Relaxed structures from a DFT study of C on Sb's site at the coherent twin boundary on (111) in GaSb (F-43m)

They can include metastable forms and reference structures, such as a clean host or a free molecule. Learned potentials proposed many of the starting structures, and made any amorphous part.

A guest at one site (CGa120Sb119, charge -1), relaxed in r2SCAN:
240
Lattice="13.009 -7.5107 0 0 15.0215 0 0 0 35.4334" pbc="T T T"
Ga 6.509 -3.757 0.009
Ga 10.859 -3.765 0.044
Ga 0.005 0.002 0.021
Ga 4.333 0.002 0.021
Ga 8.676 -0.003 0.009
Ga 6.488 3.745 0.045
Ga 2.169 3.751 0.021
Ga 10.838 3.754 0.009
Ga 0.002 7.514 0.009
Ga 4.336 7.514 0.009
Ga 8.671 7.508 0.009
Ga 2.169 11.286 0.044
Sb 6.511 -3.758 2.66
Sb 10.876 -3.776 2.709
Sb 0.005 0.002 2.679
Sb 4.332 0.002 2.679
Sb 8.678 -0.005 2.66
Sb 6.47 3.735 2.709
Sb 2.169 3.75 2.679
Sb 10.835 3.753 2.66
Sb 0.002 7.517 2.66
Sb 4.335 7.517 2.66
Sb 8.668 7.506 2.66
Sb 2.169 11.306 2.709
Ga 6.508 -1.253 3.546
Ga 2.169 6.262 3.546
Ga 10.839 6.258 3.545
Ga 8.68 -5.011 3.552
Ga 10.849 -1.255 3.552
Ga 2.169 -1.202 3.638
Ga 0.044 2.479 3.639
Ga 4.294 2.479 3.639
Ga 8.667 2.499 3.552
Ga 6.498 6.256 3.552
Ga 0.001 10.022 3.552
Ga 4.338 10.022 3.552
Sb 6.502 -1.25 6.19
Sb 10.852 -1.255 6.2
Sb 8.666 2.496 6.2
Sb 13.007 2.514 6.2
Sb 2.169 6.255 6.19
Sb 6.494 6.256 6.2
Sb 10.844 6.26 6.19
Sb 4.34 10.025 6.2
Sb 8.681 10.007 6.2
Sb 2.169 -1.156 6.314
Sb 0.084 2.455 6.314
Sb 4.254 2.456 6.314
Ga 10.859 -6.259 7.089
Ga 4.329 -2.489 7.089
Ga 8.674 -2.503 7.068
Ga 6.489 1.253 7.089
Ga 10.842 1.252 7.08
Ga 0.009 4.993 7.089
Ga 4.33 4.993 7.089
Ga 8.673 5.007 7.067
Ga 2.17 8.763 7.068
Ga 6.506 8.763 7.08
Ga 0.01 12.533 7.089
Ga 2.169 1.252 7.661
Sb 10.991 -6.259 9.749
Sb 8.688 -2.512 9.737
Sb 4.261 -2.375 9.748
C 2.168 1.252 9.743
Sb 6.354 1.252 9.748
Sb 10.84 1.252 9.747
Sb 0.074 4.877 9.749
Sb 4.262 4.876 9.749
Sb 8.657 4.998 9.737
Sb 2.168 8.779 9.737
Sb 6.504 8.762 9.747
Sb 0.076 12.648 9.749
Ga 2.168 -0.702 10.428
Ga 0.476 2.228 10.429
Ga 3.859 2.228 10.428
Ga 8.752 -5.035 10.601
Ga 6.504 -1.253 10.597
Ga 10.903 -1.307 10.601
Ga 8.591 2.476 10.602
Ga 6.44 6.202 10.601
Ga 2.167 6.259 10.597
Ga 10.839 6.258 10.597
Ga 0.016 10.097 10.601
Ga 4.319 10.096 10.602
Sb 2.169 -1.171 13.132
Sb 0.07 2.464 13.132
Sb 4.268 2.464 13.132
Sb 8.685 -5.014 13.253
Sb 10.853 -1.258 13.253
Sb 6.492 -1.244 13.257
Sb 8.662 2.496 13.254
Sb 2.168 6.244 13.257
Sb 6.493 6.253 13.253
Sb 10.854 6.266 13.256
Sb 0 10.028 13.253
Sb 4.337 10.028 13.254
Ga 10.9 -3.789 14.059
Ga 6.513 -3.748 14.13
Ga 0.024 0.014 14.135
Ga 4.311 0.015 14.135
Ga 8.67 -0.012 14.131
Ga 2.169 3.726 14.135
Ga 6.446 3.722 14.059
Ga 10.832 3.763 14.13
Ga 0.011 7.515 14.13
Ga 4.325 7.514 14.131
Ga 8.675 7.5 14.13
Ga 2.168 11.335 14.059
Sb 10.868 -3.771 16.742
Sb 6.478 3.74 16.742
Sb 2.168 11.297 16.742
Sb 6.509 -3.756 16.791
Sb 0.002 0.001 16.793
Sb 4.334 0.002 16.793
Sb 8.676 -0.003 16.791
Sb 2.168 3.753 16.793
Sb 10.836 3.754 16.791
Sb 0.002 7.516 16.791
Sb 4.335 7.516 16.791
Sb 8.669 7.507 16.791
Ga 10.843 -6.26 17.671
Ga 4.335 -2.502 17.671
Ga 8.695 -2.517 17.652
Ga 2.168 1.251 17.685
Ga 6.502 1.251 17.671
Ga 10.84 1.251 17.679
Ga 0.001 5.005 17.671
Ga 4.334 5.005 17.671
Ga 8.649 4.994 17.652
Ga 2.168 8.789 17.652
Ga 6.504 8.762 17.679
Ga 0 12.52 17.671
Sb 10.84 -6.258 20.334
Sb 8.683 -2.509 20.321
Sb 13.007 -2.504 20.334
Sb 2.168 1.252 20.344
Sb 6.505 1.253 20.334
Sb 10.841 1.252 20.34
Sb 4.338 5.007 20.334
Sb 8.662 5.001 20.321
Sb 2.168 8.774 20.321
Sb 6.504 8.762 20.34
Sb 0.001 12.517 20.334
Sb 4.335 12.517 20.334
Ga 8.673 -5.008 21.226
Ga 13.007 -5.007 21.228
Ga 6.51 -1.256 21.211
Ga 10.841 -1.253 21.226
Ga 4.336 2.504 21.228
Ga 8.671 2.503 21.226
Ga 2.167 6.266 21.211
Ga 6.503 6.258 21.226
Ga 10.834 6.255 21.211
Ga 0 10.015 21.226
Ga 4.335 10.015 21.226
Ga 2.167 13.768 21.228
Sb 8.673 -5.007 23.886
Sb 2.168 -1.253 23.887
Sb 6.507 -1.254 23.875
Sb 10.84 -1.252 23.886
Sb -0.001 2.504 23.887
Sb 4.337 2.504 23.887
Sb 8.672 2.504 23.886
Sb 2.168 6.262 23.875
Sb 6.504 6.258 23.886
Sb 10.838 6.257 23.875
Sb 0 10.014 23.886
Sb 4.336 10.014 23.886
Ga 6.504 -3.755 24.779
Ga 10.84 -3.756 24.781
Ga 4.339 -0.002 24.777
Ga 8.671 -0.001 24.779
Ga 2.167 3.759 24.777
Ga 6.504 3.755 24.781
Ga 10.84 3.756 24.779
Ga 0 7.51 24.779
Ga 4.334 7.51 24.779
Ga 8.673 7.509 24.779
Ga 13.005 7.508 24.777
Ga 2.167 11.265 24.781
Sb 6.505 -3.755 27.457
Sb 10.841 -3.756 27.457
Sb 4.339 -0.002 27.456
Sb 8.673 -0.001 27.457
Sb 2.169 3.758 27.456
Sb 6.505 3.755 27.457
Sb 10.841 3.756 27.457
Sb 0.001 7.511 27.457
Sb 4.336 7.511 27.457
Sb 8.673 7.51 27.457
Sb 13.007 7.509 27.456
Sb 2.169 11.266 27.457
Ga 2.169 -1.251 28.35
Ga 0.001 2.504 28.35
Ga 4.337 2.503 28.35
Ga 8.674 -5.007 28.352
Ga 6.507 -1.253 28.359
Ga 10.842 -1.252 28.352
Ga 8.673 2.504 28.352
Ga 2.169 6.261 28.359
Ga 6.505 6.259 28.352
Ga 10.84 6.258 28.359
Ga 0.001 10.015 28.352
Ga 4.337 10.015 28.352
Sb 8.674 -5.009 31.007
Sb 2.168 -1.252 31.006
Sb 6.508 -1.255 31.016
Sb 10.843 -1.254 31.007
Sb 0 2.503 31.006
Sb 4.336 2.503 31.006
Sb 8.671 2.502 31.007
Sb 2.168 6.263 31.016
Sb 6.502 6.257 31.007
Sb 10.836 6.256 31.016
Sb 0 10.016 31.007
Sb 4.336 10.016 31.007
Ga 10.843 -6.259 31.902
Ga 4.336 -2.503 31.902
Ga 8.68 -2.508 31.908
Ga 2.168 1.251 31.897
Ga 6.503 1.252 31.902
Ga 10.841 1.251 31.894
Ga 0.001 5.005 31.902
Ga 4.336 5.005 31.902
Ga 8.666 5.002 31.908
Ga 2.168 8.771 31.908
Ga 6.505 8.762 31.894
Ga 0.001 12.519 31.902
Sb 10.841 1.251 34.548
Sb 6.505 8.762 34.548
Sb 10.843 -6.261 34.56
Sb 4.337 -2.501 34.56
Sb 8.687 -2.513 34.568
Sb 6.502 1.25 34.56
Sb 2.168 1.251 34.553
Sb 0.003 5.005 34.56
Sb 4.334 5.005 34.56
Sb 8.658 4.998 34.568
Sb 2.168 8.779 34.568
Sb 0 12.52 34.56

A guest at one site (CGa120Sb119, charge -1), relaxed in r2SCAN:
240
Lattice="13.009 -7.5107 0 0 15.0215 0 0 0 35.4334" pbc="T T T"
Ga 6.507 -3.752 0.013
Ga 10.846 -3.759 0.012
Ga 0.003 0 0.013
Ga 8.672 0 0.014
Ga 10.839 3.751 0.014
Ga 0.006 7.508 0.013
Ga 4.338 7.506 0.013
Ga 8.67 7.508 0.013
Ga 2.169 11.269 0.013
Ga 4.337 0.049 0.095
Ga 2.213 3.729 0.095
Ga 6.462 3.729 0.096
Sb 6.504 -3.753 2.662
Sb 10.842 -3.757 2.662
Sb 0.018 0.01 2.66
Sb 8.653 0.011 2.661
Sb 10.839 3.753 2.663
Sb 0.002 7.509 2.663
Sb 4.336 7.488 2.661
Sb 8.67 7.509 2.663
Sb 2.168 11.268 2.662
Sb 4.335 0.102 2.772
Sb 2.256 3.703 2.772
Sb 6.416 3.704 2.773
Ga 8.673 -5.007 3.544
Ga 2.195 -1.248 3.545
Ga 6.477 -1.248 3.545
Ga 10.826 -1.243 3.519
Ga 0.016 2.525 3.545
Ga 8.656 2.525 3.546
Ga 2.158 6.233 3.545
Ga 6.515 6.234 3.546
Ga 10.856 6.268 3.52
Ga 0 10.014 3.545
Ga 4.336 9.997 3.519
Ga 4.336 2.504 4.114
Sb 8.671 -5.007 6.194
Sb 10.826 -1.244 6.168
Sb 2.232 -1.116 6.185
Sb 6.437 -1.117 6.185
Sb 0.148 2.494 6.184
C 4.334 2.504 6.181
Sb 8.521 2.494 6.186
Sb 13.007 2.505 6.195
Sb 2.25 6.135 6.185
Sb 6.42 6.134 6.186
Sb 10.853 6.268 6.168
Sb 4.334 10 6.168
Ga 2.642 1.527 6.868
Ga 6.028 1.527 6.868
Ga 4.336 4.46 6.868
Ga 10.92 -6.238 7.045
Ga 4.335 -2.499 7.016
Ga 8.615 -2.443 7.045
Ga 10.76 1.273 7.045
Ga 0.002 5.006 7.016
Ga 8.669 5.007 7.017
Ga 2.19 8.684 7.045
Ga 6.48 8.684 7.045
Ga 0.056 12.579 7.046
Sb 2.244 1.298 9.602
Sb 6.423 1.298 9.603
Sb 4.334 4.916 9.603
Sb 10.858 -6.25 9.718
Sb 8.653 -2.49 9.718
Sb 12.998 -2.498 9.696
Sb 10.818 1.26 9.718
Sb 8.679 5.013 9.697
Sb 2.169 8.742 9.719
Sb 6.498 8.742 9.718
Sb 0.014 12.532 9.719
Sb 4.334 12.509 9.696
Ga 2.187 -1.202 10.549
Ga 6.479 -1.202 10.549
Ga 0.051 2.499 10.548
Ga 8.616 2.499 10.549
Ga 2.196 6.215 10.549
Ga 6.47 6.216 10.549
Ga 10.833 -1.249 10.595
Ga 13.005 2.504 10.588
Ga 10.843 6.262 10.596
Ga 4.333 10.009 10.595
Ga 8.669 10.015 10.588
Ga 4.333 2.504 10.681
Sb 8.671 -5.006 13.246
Sb 2.172 -1.231 13.222
Sb 6.497 -1.231 13.221
Sb 0.018 2.501 13.221
Sb 8.651 2.501 13.222
Sb 13.007 2.505 13.247
Sb 2.18 6.246 13.222
Sb 6.489 6.246 13.222
Sb 10.839 -1.25 13.251
Sb 4.335 2.505 13.313
Sb 10.84 6.261 13.251
Sb 4.335 10.015 13.251
Ga 10.852 -3.762 14.117
Ga 6.502 -3.738 14.117
Ga 0.004 0.005 14.129
Ga 8.665 0.004 14.129
Ga 10.825 3.749 14.118
Ga 0.011 7.504 14.117
Ga 4.334 7.506 14.129
Ga 8.657 7.504 14.118
Ga 2.166 11.283 14.118
Ga 4.334 -0.005 14.153
Ga 2.16 3.76 14.154
Ga 6.508 3.76 14.154
Sb 10.845 -3.757 16.784
Sb 6.503 -3.748 16.785
Sb 0.001 0.002 16.792
Sb 4.336 -0.004 16.81
Sb 8.671 0.002 16.792
Sb 2.163 3.759 16.811
Sb 6.509 3.76 16.811
Sb 10.835 3.754 16.785
Sb 0.004 7.509 16.785
Sb 4.335 7.511 16.792
Sb 8.667 7.509 16.785
Sb 2.168 11.273 16.785
Ga 8.675 -2.504 17.676
Ga 13.004 -2.5 17.692
Ga 2.166 1.252 17.69
Ga 6.505 1.252 17.69
Ga 10.842 1.251 17.676
Ga 4.335 5.01 17.69
Ga 8.675 5.011 17.693
Ga 13.005 5.007 17.676
Ga 2.167 8.767 17.677
Ga 6.503 8.767 17.676
Ga 10.837 8.762 17.676
Ga 4.335 12.515 17.692
Sb 10.84 -6.259 20.34
Sb 8.675 -2.504 20.34
Sb 10.843 1.252 20.341
Sb 2.168 8.765 20.341
Sb 6.505 8.765 20.34
Sb -0.001 12.518 20.341
Sb 13.007 -2.501 20.352
Sb 2.168 1.252 20.35
Sb 6.506 1.252 20.35
Sb 4.337 5.009 20.35
Sb 8.676 5.01 20.353
Sb 4.337 12.516 20.352
Ga 8.673 -5.007 21.235
Ga 13.006 -5.008 21.237
Ga 6.507 -1.253 21.237
Ga 10.838 -1.25 21.238
Ga 4.337 2.504 21.239
Ga 8.675 2.503 21.237
Ga 2.168 6.263 21.237
Ga 6.505 6.263 21.237
Ga 10.844 6.261 21.239
Ga 0 10.015 21.235
Ga 4.336 10.012 21.238
Ga 2.166 13.769 21.237
Sb 8.675 -5.007 23.894
Sb 2.168 -1.252 23.896
Sb 6.509 -1.252 23.896
Sb 10.841 -1.251 23.897
Sb 0.001 2.502 23.896
Sb 4.338 2.504 23.896
Sb 8.676 2.502 23.897
Sb 2.171 6.261 23.896
Sb 6.506 6.261 23.897
Sb 10.844 6.26 23.897
Sb 0.002 10.015 23.895
Sb 4.338 10.013 23.897
Ga 6.505 -3.756 24.792
Ga 10.842 -3.755 24.791
Ga 0 -0.001 24.8
Ga 4.338 -0.002 24.789
Ga 8.675 -0.001 24.799
Ga 2.168 3.756 24.789
Ga 6.507 3.756 24.79
Ga 10.842 3.756 24.792
Ga 0.001 7.51 24.792
Ga 4.338 7.512 24.799
Ga 8.674 7.511 24.792
Ga 2.17 11.266 24.792
Sb 6.507 -3.754 27.467
Sb 10.845 -3.756 27.467
Sb 4.339 -0.001 27.465
Sb 8.679 -0.003 27.477
Sb 2.171 3.755 27.465
Sb 6.508 3.755 27.465
Sb 10.842 3.754 27.468
Sb 0.004 7.51 27.468
Sb 4.339 7.515 27.477
Sb 8.674 7.51 27.468
Sb 2.171 11.267 27.468
Sb -0.001 15.019 27.477
Ga 8.676 -5.007 28.361
Ga 2.173 -1.251 28.366
Ga 6.506 -1.251 28.366
Ga 10.852 -1.256 28.373
Ga 0.005 2.505 28.366
Ga 4.34 2.503 28.358
Ga 8.675 2.504 28.367
Ga 2.172 6.257 28.366
Ga 6.508 6.257 28.367
Ga 10.837 6.255 28.373
Ga 0.004 10.014 28.361
Ga 4.34 10.022 28.373
Sb 8.675 -5.009 31.013
Sb 2.17 -1.251 31.021
Sb 6.506 -1.251 31.021
Sb 10.857 -1.261 31.03
Sb 0.004 2.501 31.021
Sb 4.338 2.502 31.011
Sb 8.672 2.501 31.022
Sb 10.829 6.249 31.03
Sb 2.172 6.256 31.021
Sb 6.505 6.256 31.022
Sb 0.002 10.012 31.013
Sb 4.338 10.029 31.03
Ga 4.339 -2.486 31.939
Ga 8.678 -2.505 31.904
Ga 10.845 1.248 31.905
Ga 2.175 1.253 31.912
Ga 6.503 1.253 31.912
Ga 0.019 4.996 31.939
Ga 4.339 5.001 31.912
Ga 8.659 4.996 31.94
Ga 2.172 8.763 31.904
Ga 6.506 8.763 31.904
Ga 10.842 8.759 31.904
Ga 0 12.516 31.905
Sb 4.337 -2.467 34.604
Sb 8.678 -2.504 34.556
Sb 10.843 1.246 34.557
Sb 2.174 1.253 34.568
Sb 6.5 1.253 34.569
Sb 0.034 4.987 34.604
Sb 4.338 4.999 34.569
Sb 8.641 4.986 34.605
Sb 13.006 5.006 34.557
Sb 2.172 8.764 34.556
Sb 6.503 8.764 34.556
Sb 10.84 8.757 34.556

A guest at one site (CGa120Sb119, charge -1), relaxed in r2SCAN:
240
Lattice="13.009 -7.5107 0 0 15.0215 0 0 0 35.4334" pbc="T T T"
Ga 6.506 -3.75 0.012
Ga 10.847 -3.758 0.012
Ga 0.002 0 0.007
Ga 4.338 -0.002 0.004
Ga 8.674 0 0.007
Ga 2.168 3.756 0.004
Ga 6.507 3.756 0.004
Ga 10.837 3.752 0.012
Ga 0.006 7.508 0.012
Ga 4.338 7.51 0.007
Ga 8.669 7.508 0.012
Ga 2.17 11.271 0.012
Sb 10.851 -3.761 2.67
Sb 6.506 -3.746 2.67
Sb 0.001 -0.001 2.664
Sb 4.337 -0.002 2.661
Sb 8.674 -0.001 2.664
Sb 10.833 3.749 2.67
Sb 2.168 3.755 2.661
Sb 6.507 3.755 2.661
Sb 0.01 7.505 2.67
Sb 4.337 7.511 2.664
Sb 8.665 7.505 2.67
Sb 2.169 11.276 2.67
Ga 8.674 -5.008 3.549
Ga 4.338 2.503 3.538
Ga 0.001 10.014 3.549
Ga 10.845 -1.254 3.551
Ga 2.169 -1.239 3.573
Ga 6.507 -1.24 3.573
Ga 0.012 2.496 3.573
Ga 8.663 2.496 3.573
Ga 2.181 6.253 3.573
Ga 6.495 6.253 3.573
Ga 10.84 6.257 3.552
Ga 4.338 10.017 3.551
Sb 8.674 -5.008 6.2
Sb 10.843 -1.253 6.201
Sb 2.173 -1.229 6.232
Sb 6.501 -1.229 6.232
Sb 0.023 2.495 6.232
Sb 4.337 2.503 6.191
Sb 8.651 2.495 6.232
Sb 2.187 6.243 6.232
Sb 6.487 6.243 6.232
Sb 10.84 6.257 6.201
Sb 0.001 10.014 6.2
Sb 4.337 10.016 6.201
Ga 10.846 -6.258 7.092
Ga 4.338 -2.503 7.102
Ga 8.671 -2.501 7.092
Ga 10.838 1.253 7.092
Ga 0.002 5.007 7.102
Ga 8.674 5.007 7.102
Ga 2.171 8.758 7.092
Ga 6.505 8.758 7.092
Ga 0.004 12.52 7.092
Ga 2.209 1.275 7.175
Ga 6.466 1.274 7.175
Ga 4.338 4.961 7.175
Sb 4.336 -2.484 9.767
Sb 8.673 -2.501 9.759
Sb 10.837 1.248 9.759
Sb 0.018 4.996 9.767
Sb 8.655 4.996 9.767
Sb 13.008 5.01 9.759
Sb 2.172 8.761 9.759
Sb 6.5 8.761 9.759
Sb 10.843 8.759 9.759
Sb 2.253 1.3 9.869
Sb 6.419 1.3 9.868
Sb 4.336 4.907 9.868
Ga 10.855 -1.262 10.632
Ga 2.155 -1.229 10.65
Ga 6.516 -1.229 10.65
Ga 0.013 2.48 10.65
Ga 8.657 2.48 10.65
Ga 13.008 2.502 10.637
Ga 10.825 6.249 10.632
Ga 2.194 6.257 10.65
Ga 6.477 6.257 10.65
Ga 4.335 10.03 10.632
Ga 8.671 10.013 10.637
Ga 4.335 2.502 11.201
Sb 8.673 -5.008 13.285
Sb 10.852 -1.258 13.28
Sb 2.25 -1.128 13.288
Sb 6.423 -1.129 13.288
Sb 0.148 2.512 13.288
C 4.337 2.504 13.271
Sb 8.524 2.512 13.288
Sb 2.234 6.126 13.288
Sb 6.438 6.126 13.288
Sb 10.829 6.252 13.28
Sb 0 10.015 13.285
Sb 4.337 10.027 13.28
Ga 4.336 0.548 13.959
Ga 2.642 3.48 13.959
Ga 6.03 3.481 13.959
Ga 10.917 -3.78 14.138
Ga 6.487 -3.678 14.138
Ga 0.005 0.003 14.126
Ga 8.665 0.003 14.126
Ga 10.763 3.73 14.139
Ga 0.059 7.457 14.138
Ga 4.335 7.503 14.126
Ga 8.612 7.456 14.139
Ga 2.185 11.345 14.138
Sb 4.336 0.081 16.668
Sb 2.238 3.715 16.668
Sb 6.435 3.715 16.668
Sb 10.851 -3.762 16.793
Sb 6.506 -3.743 16.793
Sb 0.013 0.008 16.791
Sb 8.659 0.008 16.791
Sb 10.83 3.748 16.793
Sb 0.011 7.506 16.793
Sb 4.336 7.495 16.791
Sb 8.661 7.506 16.793
Sb 2.167 11.279 16.793
Ga 4.336 -2.435 17.596
Ga 0.059 4.973 17.596
Ga 8.613 4.973 17.596
Ga 8.68 -2.495 17.67
Ga 10.836 1.239 17.67
Ga 2.192 1.266 17.673
Ga 6.479 1.266 17.673
Ga 4.336 4.978 17.673
Ga 13 5.016 17.669
Ga 2.179 8.765 17.669
Ga 6.491 8.765 17.67
Ga 10.844 8.751 17.67
Sb 4.336 -2.472 20.28
Sb 8.677 -2.504 20.33
Sb 10.843 1.248 20.33
Sb 2.17 1.253 20.331
Sb 6.501 1.253 20.331
Sb 0.027 4.992 20.28
Sb 4.336 5.004 20.331
Sb 8.645 4.992 20.28
Sb 13.004 5.007 20.33
Sb 2.17 8.767 20.33
Sb 6.502 8.767 20.33
Sb 10.838 8.759 20.33
Ga 8.672 -5.007 21.215
Ga 10.863 -1.265 21.19
Ga 2.168 -1.249 21.21
Ga 6.503 -1.249 21.21
Ga 0.002 2.503 21.21
Ga 4.335 2.503 21.224
Ga 8.669 2.503 21.21
Ga 10.817 6.245 21.19
Ga 2.169 6.257 21.21
Ga 6.502 6.257 21.21
Ga -0.001 10.014 21.215
Ga 4.335 10.041 21.19
Sb 8.673 -5.007 23.876
Sb 2.169 -1.253 23.871
Sb 6.503 -1.253 23.871
Sb 10.851 -1.258 23.858
Sb 0 2.505 23.871
Sb 4.336 2.504 23.882
Sb 8.673 2.505 23.871
Sb 2.167 6.259 23.871
Sb 6.506 6.258 23.871
Sb 10.831 6.253 23.858
Sb 0 10.014 23.876
Sb 4.336 10.026 23.858
Ga 6.504 -3.755 24.767
Ga 10.841 -3.756 24.767
Ga 4.336 -0.001 24.77
Ga 8.678 -0.004 24.752
Ga 2.167 3.755 24.77
Ga 6.504 3.755 24.77
Ga 10.839 3.755 24.767
Ga 0 7.51 24.767
Ga 4.336 7.517 24.752
Ga 8.672 7.51 24.767
Ga 13.002 7.507 24.752
Ga 2.168 11.267 24.767
Sb 6.505 -3.756 27.446
Sb 10.841 -3.755 27.446
Sb 4.337 -0.001 27.448
Sb 8.676 -0.001 27.436
Sb 2.168 3.756 27.448
Sb 6.507 3.756 27.448
Sb 10.842 3.756 27.446
Sb 0 7.511 27.446
Sb 4.337 7.514 27.436
Sb 8.674 7.511 27.446
Sb 13.007 7.51 27.436
Sb 2.17 11.266 27.446
Ga 8.674 -5.007 28.34
Ga 2.166 -1.251 28.338
Ga 6.509 -1.251 28.338
Ga 10.842 -1.251 28.34
Ga 0 2.501 28.338
Ga 4.338 2.504 28.34
Ga 8.676 2.501 28.338
Ga 2.171 6.262 28.338
Ga 6.504 6.262 28.338
Ga 10.843 6.26 28.34
Ga 0.002 10.015 28.34
Ga 4.338 10.014 28.34
Sb 8.673 -5.008 30.998
Sb 6.507 -1.252 30.996
Sb 10.841 -1.252 30.997
Sb -0.001 2.501 30.996
Sb 4.337 2.503 30.997
Sb 8.674 2.501 30.996
Sb 2.17 6.261 30.996
Sb 6.504 6.261 30.996
Sb 10.842 6.259 30.997
Sb 0.001 10.014 30.998
Sb 4.337 10.013 30.997
Sb 2.166 13.769 30.996
Ga 10.841 -6.26 31.892
Ga 4.337 -2.503 31.884
Ga 8.675 -2.505 31.892
Ga 2.169 1.251 31.888
Ga 6.506 1.251 31.888
Ga 10.843 1.251 31.892
Ga 0.001 5.007 31.884
Ga 4.337 5.007 31.888
Ga 8.673 5.007 31.884
Ga 2.169 8.764 31.892
Ga 6.506 8.764 31.892
Ga 0 12.517 31.892
Sb 4.337 -2.504 34.543
Sb 2.169 1.251 34.546
Sb 6.506 1.251 34.546
Sb 0.001 5.006 34.543
Sb 4.337 5.007 34.546
Sb 8.673 5.006 34.543
Sb 8.677 -2.505 34.551
Sb 10.844 1.249 34.551
Sb 13.007 5.005 34.551
Sb 2.17 8.765 34.551
Sb 6.505 8.765 34.551
Sb 10.839 8.76 34.551
